Relaxed structures: AlOCl on WTe2

In the stack, the two sheets are strained by up to about 3% to share a cell.

The stack (Al24Cl24O24Te26W13), relaxed in r2SCAN+rVV10:
111
Lattice="12.642 0 0 6.3358 10.9568 0 0 0 26.2706" pbc="T T F"
Te 7.294 0.281 6.985
Te 3.892 1.124 6.986
Te 13.131 1.967 6.985
Te 9.728 2.81 6.986
Te 6.326 3.652 6.987
Te 2.924 4.495 6.986
Te 12.163 5.337 6.986
Te 8.76 6.18 6.986
Te 5.359 7.023 6.986
Te 14.597 7.866 6.985
Te 11.195 8.709 6.985
Te 7.793 9.552 6.985
Te 17.032 10.395 6.984
W 0.001 0.001 8.795
W 9.239 0.843 8.798
W 5.838 1.687 8.8
W 2.436 2.53 8.799
W 11.673 3.371 8.8
W 8.272 4.215 8.802
W 4.869 5.058 8.801
W 14.108 5.899 8.799
W 10.705 6.743 8.8
W 7.304 7.587 8.799
W 16.542 8.428 8.796
W 13.139 9.271 8.797
W 9.739 10.116 8.798
Te 7.294 0.277 10.612
Te 3.895 1.125 10.613
Te 13.134 1.965 10.611
Te 9.729 2.806 10.616
Te 6.327 3.653 10.619
Te 2.923 4.496 10.615
Te 12.161 5.337 10.616
Te 8.76 6.182 10.618
Te 5.357 7.027 10.611
Te 14.594 7.866 10.608
Te 11.193 8.708 10.613
Te 7.794 9.556 10.608
Te 17.033 10.393 10.605
Cl 2.678 0.624 14.289
Cl 7.423 1.543 14.289
Cl 12.161 2.456 14.292
Cl 4.264 3.363 14.288
Cl 9.006 4.279 14.289
Cl 13.752 5.194 14.289
Cl 5.85 6.1 14.292
Cl 10.591 7.018 14.286
Cl 15.337 7.933 14.295
Cl 7.429 8.839 14.294
Cl 12.177 9.758 14.288
Cl 16.918 10.673 14.298
Al 6.631 0.17 15.961
Al 11.373 1.084 15.963
Al 3.473 1.996 15.961
Al 8.215 2.909 15.96
Al 12.957 3.823 15.961
Al 5.057 4.735 15.961
Al 9.798 5.648 15.96
Al 14.541 6.561 15.962
Al 6.64 7.474 15.962
Al 11.383 8.387 15.96
Al 16.125 9.301 15.964
Al 8.224 10.214 15.962
O 0.31 0.17 16.394
O 5.052 1.083 16.394
O 9.794 1.996 16.394
O 1.894 2.909 16.394
O 6.636 3.822 16.394
O 11.378 4.735 16.394
O 3.478 5.648 16.394
O 8.22 6.562 16.394
O 12.962 7.474 16.393
O 5.062 8.388 16.394
O 9.804 9.301 16.393
O 14.546 10.214 16.394
O 2.681 0.627 17.157
O 7.423 1.539 17.157
O 12.165 2.453 17.158
O 4.265 3.365 17.157
O 9.007 4.279 17.157
O 13.749 5.192 17.157
O 5.849 6.105 17.158
O 10.591 7.018 17.156
O 15.332 7.931 17.159
O 7.433 8.844 17.159
O 12.174 9.757 17.157
O 16.917 10.67 17.16
Al 9.002 0.627 17.591
Al 1.102 1.54 17.591
Al 5.844 2.452 17.59
Al 10.586 3.366 17.59
Al 2.686 4.279 17.59
Al 7.427 5.192 17.59
Al 12.17 6.105 17.59
Al 4.27 7.018 17.591
Al 9.012 7.931 17.59
Al 13.754 8.845 17.591
Al 5.854 9.758 17.591
Al 10.595 10.67 17.59
Cl 0.31 0.17 19.261
Cl 5.052 1.083 19.259
Cl 9.794 1.996 19.26
Cl 1.894 2.909 19.26
Cl 6.636 3.822 19.259
Cl 11.378 4.736 19.26
Cl 3.478 5.648 19.261
Cl 8.22 6.562 19.259
Cl 12.961 7.474 19.26
Cl 5.061 8.387 19.26
Cl 9.804 9.301 19.259
Cl 14.546 10.214 19.261
